Relaxed crystal structures

Sr2C6P (P-3m1), relaxed in r2SCAN+rVV10:
{"group": "P-3m1", "cell": {"a": 4.324, "c": 8.38}, "sites": [["P", "1b", 0, 0, 0.5], ["Sr", "2d", "1/3", "2/3", 0.313], ["C", "6g", 0.3333, 0, 0]]}

Sr2C6P (P-6m2), relaxed in r2SCAN+rVV10:
{"group": "P-6m2", "cell": {"a": 4.313, "c": 8.584}, "sites": [["P", "1d", "1/3", "2/3", 0.5], ["Sr", "2g", 0, 0, 0.3055], ["C", "6l", 0.3334, 0, 0]]}

Sr14C38P7 (P-3), relaxed in r2SCAN+rVV10:
{"group": "P-3", "cell": {"a": 10.956, "c": 8.603}, "sites": [["P", "1b", 0, 0, 0.5], ["P", "6g", 0.2871, 0.8588, 0.5067], ["Sr", "2d", "1/3", "2/3", 0.3195], ["Sr", "6g", 0.1876, 0.2402, 0.3109], ["Sr", "6g", 0.472, 0.0921, 0.3059], ["C", "2d", "1/3", "2/3", -0.002], ["C", "6g", 0.1227, 0.1402, -0.0036], ["C", "6g", 0.2808, 0.0351, 0.006], ["C", "6g", 0.4385, 0.9299, 0.0039], ["C", "6g", 0.5965, 0.8245, 0.0026], ["C", "6g", 0.9123, 0.6141, -0.0028], ["C", "6g", 0.5439, 0.1931, -0.0055]]}

Sr4C13P2 (P-3), relaxed in r2SCAN+rVV10:
{"group": "P-3", "cell": {"a": 8.95, "c": 8.387}, "sites": [["P", "1b", 0, 0, 0.5], ["P", "3f", 0.5, 0, 0.5], ["Sr", "2d", "2/3", "1/3", 0.3215], ["Sr", "6g", 0.1623, 0.3324, 0.3175], ["C", "2d", "2/3", "1/3", -0.0066], ["C", "6g", 0.1284, 0.1793, -0.0022], ["C", "6g", 0.3591, 0.1021, 0.0053], ["C", "6g", 0.5898, 0.0258, -0.0001], ["C", "6g", 0.2822, 0.7949, -0.0009]]}

Sr14C38P7 (P-3), relaxed in r2SCAN:
{"group": "P-3", "cell": {"a": 10.966, "c": 8.659}, "sites": [["P", "1b", 0, 0, 0.5], ["P", "6g", 0.8599, 0.2877, 0.502], ["Sr", "2d", "2/3", "1/3", 0.3141], ["Sr", "6g", 0.2399, 0.1873, 0.3089], ["Sr", "6g", 0.0973, 0.4756, 0.3107], ["C", "2d", "1/3", "2/3", 0.0064], ["C", "6g", 0.1225, 0.1403, -0.0021], ["C", "6g", 0.281, 0.0356, 0.0038], ["C", "6g", 0.4388, 0.9298, -0.0057], ["C", "6g", 0.5965, 0.8242, -0.0014], ["C", "6g", 0.9124, 0.6141, 0.0031], ["C", "6g", 0.5438, 0.1931, 0.0001]]}

Sr2C7P (P-1), relaxed in r2SCAN:
{"group": "P-1", "cell": {"a": 8.947, "b": 13.778, "c": 8.462, "alpha": 84.66, "beta": 87.6, "gamma": 115.4}, "sites": [["P", "1b", 0, 0, 0.5], ["P", "1f", 0.5, 0, 0.5], ["P", "2i", 0.0025, 0.3323, 0.5051], ["P", "2i", 0.5051, 0.3339, 0.5017], ["Sr", "2i", 0.1901, 0.2362, 0.3261], ["Sr", "2i", 0.6922, 0.2346, 0.3269], ["Sr", "2i", 0.1787, 0.5648, 0.3204], ["Sr", "2i", 0.6813, 0.5672, 0.3228], ["Sr", "2i", 0.1884, 0.9054, 0.318], ["Sr", "2i", 0.6842, 0.8995, 0.3228], ["C", "2i", 0.1111, 0.1111, -0.0005], ["C", "2i", 0.3488, 0.0628, 0.0057], ["C", "2i", 0.5872, 0.0158, -0.0003], ["C", "2i", 0.8261, 0.9686, -0.0036], ["C", "2i", 0.0632, 0.9203, 0], ["C", "2i", 0.3019, 0.8729, -0.0015], ["C", "2i", 0.5402, 0.8255, -0.0035], ["C", "2i", 0.7776, 0.7776, 0.003], ["C", "2i", 0.0164, 0.7302, -0.0031], ["C", "2i", 0.2542, 0.6824, 0.0002], ["C", "2i", 0.4925, 0.6349, -0.0001], ["C", "2i", 0.7308, 0.5878, -0.0077], ["C", "2i", 0.9681, 0.5396, -0.001], ["C", "2i", 0.2061, 0.4918, 0.0013], ["C", "2i", 0.4441, 0.444, 0.0024], ["C", "2i", 0.6813, 0.3964, 0.0021], ["C", "2i", 0.9201, 0.3488, 0.0026], ["C", "2i", 0.158, 0.3013, 0.0012], ["C", "2i", 0.3966, 0.2538, 0.0015], ["C", "2i", 0.6345, 0.2061, -0.0017], ["C", "2i", 0.8728, 0.1586, 0.0029]]}

Sr6C20P3 (P-1), relaxed in r2SCAN:
{"group": "P-1", "cell": {"a": 4.929, "b": 10.891, "c": 8.558, "alpha": 94.01, "beta": 79.85, "gamma": 97.11}, "sites": [["P", "1b", 0, 0, 0.5], ["P", "2i", 0.6707, 0.3328, 0.4919], ["Sr", "2i", 0.1772, 0.2221, 0.3115], ["Sr", "2i", 0.8374, 0.5632, 0.3229], ["Sr", "2i", 0.5039, 0.8888, 0.3242], ["C", "2i", 0.0347, 0.1334, -0.0033], ["C", "2i", 0.835, 0.3335, -0.0043], ["C", "2i", 0.6337, 0.5336, -0.0001], ["C", "2i", 0.4327, 0.7336, 0.0044], ["C", "2i", 0.2341, 0.9335, 0], ["C", "2i", 0.5343, 0.1336, 0.0014], ["C", "2i", 0.3356, 0.3337, -0.0051], ["C", "2i", 0.134, 0.5338, 0.0014], ["C", "2i", 0.9327, 0.7337, 0.0066], ["C", "2i", 0.7349, 0.9338, -0.001]]}

Sr2C7P (P-1), relaxed in r2SCAN:
{"group": "P-1", "cell": {"a": 4.298, "b": 8.906, "c": 8.477, "alpha": 85.14, "beta": 84.42, "gamma": 104.76}, "sites": [["P", "1b", 0, 0, 0.5], ["P", "1g", 0, 0.5, 0.5], ["Sr", "2i", 0.4195, 0.3428, 0.3214], ["Sr", "2i", 0.3995, 0.8394, 0.3194], ["C", "2i", 0.2374, 0.1428, -0.0036], ["C", "2i", 0.3806, 0.4289, -0.0054], ["C", "2i", 0.5213, 0.7132, 0.0078], ["C", "2i", 0.6668, -0.0002, -0.0011], ["C", "2i", 0.8103, 0.286, -0.0049], ["C", "2i", 0.9512, 0.5707, 0.0023], ["C", "2i", 0.0931, 0.8562, 0.0047]]}

Sr2C7P (P-1), relaxed in r2SCAN+rVV10:
{"group": "P-1", "cell": {"a": 8.94, "b": 13.768, "c": 8.338, "alpha": 86.25, "beta": 87.93, "gamma": 115.4}, "sites": [["P", "1b", 0, 0, 0.5], ["P", "1f", 0.5, 0, 0.5], ["P", "2i", 0.0031, 0.3324, 0.5055], ["P", "2i", 0.5051, 0.3337, 0.5024], ["Sr", "2i", 0.1857, 0.2315, 0.3262], ["Sr", "2i", 0.6896, 0.2308, 0.3267], ["Sr", "2i", 0.1745, 0.5612, 0.319], ["Sr", "2i", 0.677, 0.5618, 0.3228], ["Sr", "2i", 0.1857, 0.9019, 0.3182], ["Sr", "2i", 0.6806, 0.8945, 0.3216], ["C", "2i", 0.1111, 0.111, -0.0004], ["C", "2i", 0.3489, 0.0628, 0.0064], ["C", "2i", 0.5872, 0.0158, -0.0002], ["C", "2i", 0.8261, 0.9686, -0.0036], ["C", "2i", 0.0634, 0.9204, -0.0012], ["C", "2i", 0.302, 0.873, -0.0022], ["C", "2i", 0.5401, 0.8254, -0.0035], ["C", "2i", 0.7776, 0.7775, 0.0043], ["C", "2i", 0.0164, 0.7302, -0.0034], ["C", "2i", 0.2542, 0.6824, 0.0002], ["C", "2i", 0.4925, 0.635, -0.0004], ["C", "2i", 0.7307, 0.5878, -0.0085], ["C", "2i", 0.9682, 0.5397, -0.0006], ["C", "2i", 0.2062, 0.4919, 0.0003], ["C", "2i", 0.4441, 0.444, 0.0032], ["C", "2i", 0.6813, 0.3965, 0.003], ["C", "2i", 0.9201, 0.3488, 0.003], ["C", "2i", 0.1581, 0.3014, 0.0007], ["C", "2i", 0.3967, 0.2539, 0.001], ["C", "2i", 0.6346, 0.2062, -0.0028], ["C", "2i", 0.8728, 0.1587, 0.0047]]}
